Relaxed point defects in Bi24V2O41 (P222)

Each is one defect in a periodic cell, named by the atoms that it adds and removes. Nearby atoms may have rearranged, and its site needn't be the most stable one. Unless it was free, the lattice is the bulk crystal's, which may come from another functional.

Ru in place of one V atom (Bi24O41RuV, charge +2, atomic moments summing to 0.9 μB), loosely relaxed in r2SCAN:
67
Lattice="0 -10.2657 0 -10.2715 0 0 0 0 -10.3224" pbc="T T T"
O -2.657 -6.439 -10.317
O -5.052 -0.081 -10.309
Bi -3.496 -8.492 -10.165
O -2.695 -3.774 -10.239
Bi -6.928 -1.784 -10.029
O -9.452 -9.456 -9.478
O -1.317 -0.829 -9.255
O -5.162 -7.738 -9.015
O -5.163 -2.608 -8.945
Bi -6.99 -5.426 -8.617
Bi -0.373 -7.05 -8.539
Bi -3.329 -4.946 -8.508
Bi -10.056 -3.419 -8.438
O -2.195 -8.21 -8.195
O -8.218 -2.142 -8.224
O -1.357 -5.236 -7.808
O -8.944 -5.146 -7.848
O -6.569 -0.003 -7.749
O -3.845 -0.111 -7.569
O -7.283 -7.268 -7.357
O -3.072 -3.091 -7.187
Bi -5.466 -8.525 -7.057
Bi -1.894 -9.965 -6.956
Bi -8.512 -0.319 -7.041
Bi -4.921 -1.918 -6.943
O -10.262 -7.726 -6.571
O -0.063 -2.664 -6.492
O -6.114 -4.175 -6.213
O -4.107 -6.184 -6.069
Bi -8.502 -6.961 -5.54
Bi -1.841 -3.343 -5.356
O -7.772 -1.35 -5.26
O -7.743 -8.906 -5.197
O -2.579 -8.882 -5.169
V -5.137 -5.14 -5.155
Bi -1.858 -6.912 -4.885
Bi -8.444 -3.316 -4.89
O -2.566 -1.43 -4.934
O -4.16 -4.081 -4.19
O -6.158 -6.101 -4.145
O -0.038 -7.621 -3.836
O -10.187 -2.597 -3.76
Bi -8.385 -9.996 -3.456
Bi -4.836 -8.42 -3.358
Bi -1.767 -0.131 -3.374
Bi -5.321 -1.8 -3.32
O -7.174 -3.026 -3.092
O -3.027 -7.168 -3.04
O -6.452 -0.016 -2.714
O -3.711 -10.167 -2.648
O -8.887 -5.127 -2.587
O -1.41 -4.909 -2.555
O -8.135 -8.187 -2.171
Bi -9.908 -6.962 -1.873
Bi -6.907 -4.878 -1.847
Bi -0.102 -3.347 -1.808
Bi -3.301 -5.305 -1.732
O -1.529 -1.473 -1.53
O -5.158 -7.728 -1.369
O -5.006 -2.61 -1.4
O -0.87 -9.135 -1.24
O -9.174 -1.178 -0.924
Bi -6.88 -8.541 -0.299
Ru -0.261 -0.224 -0.243
O -7.646 -6.531 -0.052
O -7.625 -3.81 -0.076
Bi -3.532 -1.747 -0.073

Ru in place of one V atom (Bi24O41RuV, charge -4, atomic moments summing to 0.9 μB), loosely relaxed in r2SCAN:
67
Lattice="0 -10.2657 0 -10.2715 0 0 0 0 -10.3224" pbc="T T T"
O -2.729 -3.766 -10.316
Bi -7.198 -1.65 -10.317
O -7.873 -6.452 -10.212
Bi -3.694 -8.568 -10.075
O -5.183 -2.58 -9.096
O -9.107 -8.92 -8.774
O -5.048 -7.614 -8.764
O -0.081 -0.901 -8.736
Bi -7.057 -5.257 -8.573
Bi -3.311 -4.932 -8.598
Bi -0.217 -7.011 -8.496
Bi -9.978 -3.157 -8.515
O -1.997 -8.257 -8.265
O -8.018 -2.211 -8.104
O -1.409 -5.181 -7.777
O -3.734 -0.083 -7.752
O -6.566 -10.123 -7.685
O -8.927 -5.002 -7.701
O -3.112 -3.037 -7.264
Bi -4.967 -1.795 -7.177
O -7.156 -7.016 -7.143
Bi -8.584 -0.268 -7.082
Bi -1.8 -9.962 -6.987
Bi -5.531 -8.403 -6.855
O -10.247 -7.55 -6.466
O -0.078 -2.624 -6.494
O -6.125 -4.142 -6.177
O -4.134 -6.153 -6.115
Bi -1.882 -3.333 -5.47
O -2.603 -8.841 -5.281
Bi -8.484 -6.935 -5.334
O -7.697 -8.851 -5.171
V -5.144 -5.135 -5.162
O -7.686 -1.431 -5.128
O -2.583 -1.396 -5.058
Bi -8.48 -3.346 -4.974
Bi -1.888 -6.906 -4.859
O -4.132 -4.104 -4.222
O -6.108 -6.138 -4.137
O -0.097 -7.642 -3.84
O -10.241 -2.707 -3.849
Bi -5.543 -1.871 -3.471
Bi -8.578 -10.018 -3.257
Bi -1.795 -0.279 -3.324
O -7.153 -3.268 -3.165
Bi -4.969 -8.46 -3.149
O -3.118 -7.216 -3.067
O -3.726 -10.16 -2.552
O -8.955 -5.261 -2.602
O -1.434 -5.068 -2.578
O -6.572 -0.157 -2.629
O -8.034 -8.057 -2.231
O -2.006 -2.001 -2.075
Bi -10.001 -7.141 -1.811
Bi -0.239 -3.268 -1.829
Bi -3.333 -5.321 -1.744
Bi -7.081 -5.038 -1.733
O -0.121 -9.378 -1.615
O -5.051 -2.635 -1.552
O -9.121 -1.341 -1.507
O -5.188 -7.662 -1.236
Bi -3.679 -1.677 -0.264
O -7.841 -3.822 -0.09
Ru -9.574 -10.252 -0.002
Bi -7.231 -8.627 0
O -2.738 -6.485 -0.027
O -5.294 0.001 -0.004

Co in place of one Bi atom (Bi23CoO41V2, atomic moments summing to 3.8 μB), loosely relaxed in r2SCAN:
67
Lattice="0 -10.2657 0 -10.2715 0 0 0 0 -10.3224" pbc="T T T"
O -6.171 -9.758 -10.297
O -2.641 -3.79 -10.256
V -0.096 -0.06 -10.272
Bi -6.977 -1.69 -10.201
Bi -3.518 -8.456 -10.057
O -1.121 -1.11 -9.338
O -9.543 -9.31 -9.158
O -5.208 -2.399 -9.025
O -5.081 -7.537 -8.9
Bi -6.985 -5.425 -8.625
Bi -0.279 -7.019 -8.483
Bi -3.303 -4.921 -8.479
Bi -9.994 -3.309 -8.52
O -8.223 -1.97 -8.308
O -2.112 -8.191 -8.211
O -1.346 -5.199 -7.789
O -8.898 -5.061 -7.817
O -3.794 -0.013 -7.67
O -6.465 -10.199 -7.496
O -3.079 -3.055 -7.251
O -7.235 -7.197 -7.222
Bi -1.827 -9.997 -6.992
Bi -5.396 -8.38 -6.987
Bi -4.939 -1.775 -7.045
Bi -8.461 -0.218 -6.973
O -10.202 -7.666 -6.5
O -0.048 -2.631 -6.548
O -4.041 -6.063 -6.185
O -6.067 -4.08 -6.119
Bi -1.82 -3.314 -5.461
Bi -8.435 -6.948 -5.398
O -2.462 -8.915 -5.196
V -5.089 -5.137 -5.169
O -7.781 -1.381 -5.249
O -7.744 -8.9 -5.067
O -2.491 -1.36 -5.085
Bi -8.422 -3.336 -4.935
Bi -1.732 -6.975 -4.822
O -6.107 -6.203 -4.268
O -4.115 -4.191 -4.094
O -10.183 -2.682 -3.809
O -10.249 -7.721 -3.733
Bi -5.288 -1.912 -3.384
Bi -8.37 -10.009 -3.292
Bi -4.878 -8.48 -3.269
Bi -1.775 -0.26 -3.301
O -3.009 -7.245 -3.07
O -7.156 -3.104 -3.124
O -6.381 -0.127 -2.839
O -3.735 -10.235 -2.615
O -8.847 -5.265 -2.559
O -1.304 -5.138 -2.49
O -2.037 -2.102 -2.084
O -8.013 -8.253 -2.043
Bi -9.807 -7.046 -1.76
Bi -3.268 -5.443 -1.78
Bi -6.916 -4.896 -1.792
Bi -0.233 -3.36 -1.844
O -5.078 -7.602 -1.359
O -5.063 -2.566 -1.4
O -1.068 -9.372 -1.005
O -9.298 -1.027 -0.916
Co -6.702 -8.181 -0.395
Bi -3.344 -1.821 -0.238
O -7.667 -3.858 -0.071
O -7.625 -6.587 -0.001
O -2.614 -6.531 -0.009

Co in place of one Bi atom (Bi23CoO41V2, charge +2, atomic moments summing to 1.9 μB), loosely relaxed in r2SCAN:
67
Lattice="0 -10.2657 0 -10.2715 0 0 0 0 -10.3224" pbc="T T T"
O -2.588 -6.535 -10.304
Bi -3.316 -8.501 -10.182
O -2.67 -3.837 -10.15
V -0.136 -0.06 -10.198
Bi -7.075 -1.747 -10.058
O -5.297 -7.709 -9.274
O -1.158 -1.096 -9.248
O -9.558 -9.318 -9.093
O -5.282 -2.505 -8.96
Bi -7.013 -5.325 -8.603
Bi -10.166 -3.338 -8.458
Bi -0.325 -7.044 -8.442
Bi -3.349 -4.978 -8.383
O -2.198 -8.252 -8.224
O -8.336 -2.041 -8.245
O -8.969 -5.086 -7.906
O -6.604 -10.251 -7.731
O -1.389 -5.232 -7.71
O -3.881 -0.111 -7.617
Bi -5.523 -8.465 -7.256
O -7.294 -7.174 -7.349
O -3.155 -3.114 -7.164
Bi -5.009 -1.887 -6.978
Bi -8.576 -0.204 -7.013
Bi -1.923 -10.052 -6.936
O -10.23 -7.668 -6.455
O -0.135 -2.661 -6.479
O -6.039 -4.23 -6.284
O -3.969 -6.138 -6.11
Bi -8.388 -6.885 -5.459
Bi -1.889 -3.361 -5.361
O -7.662 -8.836 -5.16
V -5.084 -5.19 -5.2
O -7.885 -1.27 -5.21
O -2.434 -8.938 -5.086
O -2.536 -1.391 -4.995
Bi -8.477 -3.246 -4.903
Bi -1.628 -7.016 -4.737
O -6.13 -6.21 -4.28
O -4.176 -4.161 -4.135
O -10.062 -7.708 -3.676
O -10.203 -2.632 -3.75
Bi -4.742 -8.508 -3.45
Bi -8.243 -9.915 -3.373
Bi -5.165 -1.869 -3.346
O -7.12 -2.985 -3.158
Bi -1.713 -0.336 -3.239
O -6.247 -0.023 -2.991
O -2.945 -7.262 -2.947
O -3.675 -10.213 -2.575
O -8.758 -5.161 -2.575
O -1.187 -5.159 -2.391
O -7.759 -8.137 -1.988
O -2.048 -2.154 -1.996
Bi -6.796 -4.729 -1.885
Bi -0.155 -3.33 -1.778
Bi -9.632 -6.936 -1.733
Bi -3.164 -5.399 -1.739
O -5.098 -7.645 -1.474
O -5.095 -2.563 -1.354
O -1.148 -9.352 -0.887
O -9.347 -1.032 -0.838
Co -6.541 -8.018 -0.494
O -6.35 -9.64 -0.281
Bi -3.371 -1.879 -0.162
O -7.466 -6.525 -0.105
O -7.675 -3.793 -0.129

Co in place of one Bi atom (Bi23CoO41V2, charge -2, atomic moments summing to 2 μB), relaxed in r2SCAN:
67
Lattice="0 -10.2657 0 -10.2715 0 0 0 0 -10.3224" pbc="T T T"
O -5.098 -10.245 -10.276
O -2.641 -3.769 -10.255
Bi -3.51 -8.531 -10.183
V -0.102 -0.076 -10.177
Bi -6.88 -1.759 -10.08
O -9.386 -9.254 -9.278
O -1.15 -0.893 -9.057
O -5.124 -7.676 -9.007
O -5.148 -2.559 -8.914
Bi -7.014 -5.446 -8.681
Bi -0.339 -6.976 -8.563
Bi -3.329 -4.918 -8.557
Bi -9.992 -3.259 -8.484
O -2.134 -8.201 -8.238
O -8.167 -2.132 -8.129
O -8.957 -5.093 -7.909
O -1.386 -5.204 -7.81
O -6.545 -10.251 -7.67
O -3.812 -0.059 -7.545
O -7.279 -7.211 -7.343
O -3.09 -3.073 -7.19
Bi -5.463 -8.461 -7.075
Bi -1.844 -9.934 -6.936
Bi -4.917 -1.854 -6.931
Bi -8.481 -0.282 -6.891
O -10.245 -7.629 -6.589
O -0.075 -2.621 -6.5
O -4.108 -6.111 -6.161
O -6.132 -4.139 -6.212
Bi -8.495 -6.97 -5.481
Bi -1.853 -3.282 -5.379
O -7.759 -8.916 -5.318
O -2.591 -8.787 -5.189
V -5.124 -5.102 -5.197
O -7.692 -1.339 -5.168
O -2.511 -1.328 -5.048
Bi -1.829 -6.85 -4.881
Bi -8.439 -3.276 -4.87
O -6.096 -6.134 -4.198
O -4.13 -4.064 -4.244
O -0.036 -7.59 -3.9
O -10.192 -2.59 -3.768
Co -7.447 -9.724 -3.669
Bi -4.797 -8.365 -3.474
Bi -1.751 -0.243 -3.261
Bi -5.526 -1.681 -3.181
O -3.018 -7.09 -3.058
O -7.181 -3.161 -3.092
O -3.746 -10.126 -2.675
O -8.909 -5.24 -2.56
O -1.404 -4.978 -2.58
O -7.991 -8.152 -2.356
O -6.791 -0.313 -2.15
O -2.04 -2.011 -2.043
Bi -9.781 -7.129 -1.904
Bi -6.955 -4.996 -1.8
Bi -0.264 -3.306 -1.81
Bi -3.3 -5.256 -1.747
O -5.166 -7.755 -1.447
O -5.099 -2.597 -1.279
O -1.017 -9.465 -1.038
O -9.416 -1.284 -0.585
Bi -6.858 -8.728 -0.47
O -7.693 -6.54 -0.084
O -7.601 -3.818 -0.085
Bi -3.481 -1.696 -0.124
O -2.711 -6.424 -0.033

Co in place of one Bi atom (Bi23CoO41V2, charge -4), loosely relaxed in r2SCAN:
67
Lattice="0 -10.2657 0 -10.2715 0 0 0 0 -10.3224" pbc="T T T"
O -5.1 -10.254 -10.26
O -2.696 -6.452 -10.304
Bi -3.55 -8.577 -10.165
O -2.668 -3.802 -10.206
V -0.137 -0.05 -10.243
Bi -6.943 -1.747 -10.046
O -9.449 -9.151 -9.448
O -1.14 -0.901 -9.096
O -5.171 -7.738 -8.981
O -5.186 -2.55 -8.865
Bi -7.061 -5.442 -8.736
Bi -0.379 -6.974 -8.592
Bi -10.053 -3.238 -8.569
Bi -3.376 -4.949 -8.538
O -2.125 -8.246 -8.252
O -8.256 -2.139 -8.173
O -8.997 -5.065 -7.961
O -1.444 -5.246 -7.781
O -6.569 -0.111 -7.641
O -3.758 -0.086 -7.555
O -7.323 -7.169 -7.407
O -3.103 -3.135 -7.189
Bi -1.769 -9.967 -6.965
Bi -5.618 -8.506 -7.016
Bi -4.873 -1.811 -6.885
O -0.007 -7.614 -6.62
O -0.182 -2.651 -6.591
Bi -8.271 -0.594 -6.399
O -6.185 -4.174 -6.22
O -4.204 -6.196 -6.137
Bi -8.563 -6.85 -5.527
Bi -1.854 -3.328 -5.391
O -7.614 -8.681 -5.27
O -2.499 -8.855 -5.191
V -5.179 -5.134 -5.193
Bi -8.467 -3.339 -5.061
O -2.548 -1.371 -5.092
Bi -1.855 -6.896 -4.832
O -6.617 -0.58 -4.799
O -4.132 -4.135 -4.265
O -6.161 -6.092 -4.141
O -10.252 -7.551 -3.941
O -10.214 -2.547 -3.876
Co -7.228 -9.503 -3.612
Bi -4.943 -8.379 -3.493
Bi -1.839 -0.242 -3.294
O -7.221 -3.179 -3.217
Bi -5.529 -1.705 -3.183
O -2.83 -7.177 -2.929
O -3.828 -10.138 -2.722
O -8.911 -5.272 -2.529
O -1.352 -4.978 -2.55
O -7.94 -8.176 -2.361
O -2.085 -2.048 -2.08
O -6.813 -0.322 -2.135
Bi -9.759 -7.147 -1.916
Bi -0.23 -3.25 -1.911
Bi -3.246 -5.363 -1.751
Bi -6.958 -4.91 -1.843
O -5.162 -7.737 -1.425
O -5.227 -2.682 -1.172
O -1.105 -9.488 -1.098
O -9.423 -1.23 -0.662
Bi -6.846 -8.74 -0.445
O -7.717 -6.551 -0.119
O -7.726 -3.772 -0.137
Bi -3.575 -1.775 -0.106

Co in place of one Bi atom (Bi23CoO41V2, charge -3, atomic moments summing to 1.1 μB), loosely relaxed in r2SCAN:
67
Lattice="0 -10.2657 0 -10.2715 0 0 0 0 -10.3224" pbc="T T T"
O -5.175 -0.017 -10.265
O -7.697 -3.856 -10.237
Bi -6.772 -1.771 -10.206
V -0.032 -0.018 -10.247
Bi -3.429 -8.538 -10.099
O -7.505 -6.547 -10.047
O -0.844 -1.186 -9.263
O -9.505 -9.169 -9.18
O -5.134 -2.553 -8.975
O -5.081 -7.72 -8.908
Bi -3.277 -4.903 -8.588
Bi -9.869 -3.251 -8.586
Bi -0.211 -6.955 -8.548
Bi -6.886 -5.283 -8.442
O -2.059 -8.133 -8.245
O -8.099 -1.988 -8.214
O -1.308 -5.119 -7.901
O -8.847 -5.041 -7.721
O -3.681 -10.239 -7.603
O -6.432 -10.13 -7.512
O -3.029 -3.004 -7.313
O -7.098 -7.16 -7.191
Bi -4.812 -1.742 -7.048
Bi -1.727 -9.818 -6.881
Bi -5.305 -8.346 -6.912
Bi -8.378 -0.29 -6.837
O -10.182 -7.627 -6.572
O -0.043 -2.561 -6.617
O -4.136 -6.008 -6.261
O -6.217 -4.131 -6.06
Bi -1.777 -3.276 -5.529
Bi -8.441 -6.92 -5.42
V -5.135 -5.134 -5.161
O -2.455 -8.807 -5.135
O -7.656 -1.389 -5.15
O -2.496 -1.328 -5.146
O -7.725 -8.884 -5.043
Bi -8.509 -3.386 -4.891
Bi -1.631 -6.868 -4.5
O -6.03 -6.274 -4.221
O -4.198 -4.095 -4.16
O -0.017 -2.472 -3.901
O -10.166 -7.788 -3.696
O -9.567 -5.064 -3.542
Bi -5.61 -1.908 -3.386
Bi -4.91 -8.535 -3.25
Bi -1.785 -0.318 -3.31
Bi -8.559 -9.821 -3.214
O -7.312 -3.196 -3.032
O -3.131 -7.266 -2.942
O -1.743 -4.985 -2.751
Co -8.986 -6.557 -2.623
O -6.575 -0.105 -2.607
O -3.757 -0.009 -2.633
Bi -0.316 -3.593 -2.102
O -2.058 -2.114 -2.141
O -8.08 -8.102 -2.033
Bi -3.549 -5.338 -1.731
Bi -7.117 -5.198 -1.581
O -5.094 -2.547 -1.406
O -5.228 -7.76 -1.299
O -1.218 -9.539 -0.909
O -9.143 -0.772 -0.948
Bi -3.384 -1.701 -0.338
Bi -6.838 -8.613 -0.087
O -2.749 -3.796 -0.068
O -2.774 -6.446 -0.022

Co in place of one Bi atom (Bi23CoO41V2, charge -1, atomic moments summing to 2.9 μB), loosely relaxed in r2SCAN:
67
Lattice="0 -10.2657 0 -10.2715 0 0 0 0 -10.3224" pbc="T T T"
Bi -6.906 -1.654 -10.262
O -7.777 -6.471 -10.242
O -2.524 -6.426 -10.232
O -2.591 -3.72 -10.247
Bi -3.616 -8.344 -9.968
O -1.073 -1.099 -9.436
O -9.479 -9.302 -9.217
O -5.164 -2.369 -9.062
O -5.105 -7.526 -8.701
Bi -3.297 -4.867 -8.558
Bi -9.945 -3.278 -8.603
Bi -6.971 -5.461 -8.532
Bi -0.315 -6.951 -8.42
O -8.202 -1.94 -8.368
O -2.115 -8.113 -8.089
O -1.36 -5.114 -7.751
O -8.881 -4.987 -7.767
O -3.802 -10.222 -7.656
O -6.482 -10.13 -7.633
O -3.084 -3.005 -7.29
O -7.237 -7.148 -7.115
Bi -4.922 -1.746 -7.083
Bi -1.82 -9.957 -6.996
Bi -8.459 -0.211 -7.037
Bi -5.421 -8.379 -6.81
O -0.054 -2.571 -6.642
O -10.214 -7.643 -6.457
O -4.135 -6.173 -6.133
O -6.06 -4.076 -6.12
Bi -1.774 -3.349 -5.566
Bi -8.493 -6.97 -5.285
O -7.776 -1.404 -5.328
O -2.456 -8.991 -5.152
V -5.146 -5.188 -5.144
O -2.482 -1.408 -5.149
O -7.771 -8.927 -5.046
Bi -8.387 -3.372 -5.037
Bi -1.845 -7.018 -4.684
O -6.226 -6.174 -4.242
O -4.134 -4.275 -4.079
O -10.172 -2.757 -3.888
O -0.02 -7.775 -3.699
Bi -5.306 -2.037 -3.453
Bi -1.808 -0.315 -3.387
Bi -8.467 -10.061 -3.304
O -7.161 -3.213 -3.213
O -3.021 -7.375 -2.914
O -6.529 -0.356 -2.868
Bi -5.107 -8.702 -2.678
O -3.748 -0.16 -2.629
O -8.865 -5.328 -2.511
O -1.27 -5.257 -2.527
O -2.026 -2.185 -2.157
O -8.065 -8.326 -2.004
Bi -0.23 -3.468 -1.927
Bi -6.935 -4.933 -1.751
Bi -9.893 -7.095 -1.715
Bi -3.309 -5.508 -1.75
O -5.082 -2.597 -1.432
O -0.939 -9.38 -1.109
O -4.988 -7.079 -1.081
O -9.19 -1.034 -0.958
O -5.543 -9.506 -0.649
Co -6.758 -8.03 -0.402
Bi -3.306 -1.783 -0.364
O -7.63 -3.686 -0.122
V -0.015 -0.061 -0.016

Co in place of one Bi atom (Bi23CoO41V2, charge +1, atomic moments summing to 2.8 μB), loosely relaxed in r2SCAN:
67
Lattice="0 -10.2657 0 -10.2715 0 0 0 0 -10.3224" pbc="T T T"
O -2.623 -6.518 -10.32
Bi -3.452 -8.459 -10.154
O -2.644 -3.804 -10.205
V -0.081 -0.054 -10.248
Bi -7.019 -1.753 -10.108
O -1.132 -1.096 -9.335
O -9.535 -9.323 -9.111
O -5.247 -7.696 -9.107
O -5.23 -2.478 -8.974
Bi -6.978 -5.361 -8.582
Bi -0.314 -7.046 -8.468
Bi -10.088 -3.333 -8.484
Bi -3.319 -4.932 -8.443
O -8.279 -2.033 -8.263
O -2.176 -8.21 -8.216
O -8.934 -5.088 -7.884
O -1.365 -5.218 -7.752
O -3.842 -0.071 -7.652
O -6.54 -10.243 -7.623
O -7.253 -7.182 -7.28
O -3.103 -3.081 -7.206
Bi -5.457 -8.448 -7.114
Bi -1.877 -10.018 -6.981
Bi -4.965 -1.837 -7
Bi -8.52 -0.234 -6.975
O -10.214 -7.681 -6.488
O -0.089 -2.653 -6.508
O -6.063 -4.178 -6.236
O -4.026 -6.129 -6.142
Bi -8.416 -6.922 -5.43
Bi -1.854 -3.328 -5.398
O -2.444 -8.929 -5.155
V -5.1 -5.17 -5.195
O -7.808 -1.344 -5.23
O -7.711 -8.866 -5.09
O -2.517 -1.367 -5.046
Bi -8.449 -3.297 -4.906
Bi -1.688 -6.993 -4.806
O -6.141 -6.186 -4.258
O -4.156 -4.166 -4.143
O -10.191 -2.646 -3.777
O -10.17 -7.71 -3.708
Bi -5.247 -1.884 -3.354
Bi -8.312 -9.95 -3.289
Bi -4.811 -8.473 -3.333
Bi -1.743 -0.282 -3.282
O -7.144 -3.042 -3.131
O -2.95 -7.238 -3.025
O -6.312 -0.058 -2.914
O -3.693 -10.205 -2.579
O -8.806 -5.22 -2.557
O -1.249 -5.131 -2.444
O -2.04 -2.115 -2.041
O -7.943 -8.227 -1.93
Bi -3.225 -5.418 -1.777
Bi -6.855 -4.84 -1.844
Bi -0.195 -3.337 -1.809
Bi -9.769 -6.994 -1.75
O -5.054 -7.601 -1.405
O -5.086 -2.548 -1.363
O -1.036 -9.337 -0.972
O -9.272 -1.034 -0.873
Co -6.642 -8.09 -0.384
O -6.284 -9.69 -0.217
Bi -3.343 -1.839 -0.205
O -7.478 -6.514 -0.075
O -7.656 -3.818 -0.098
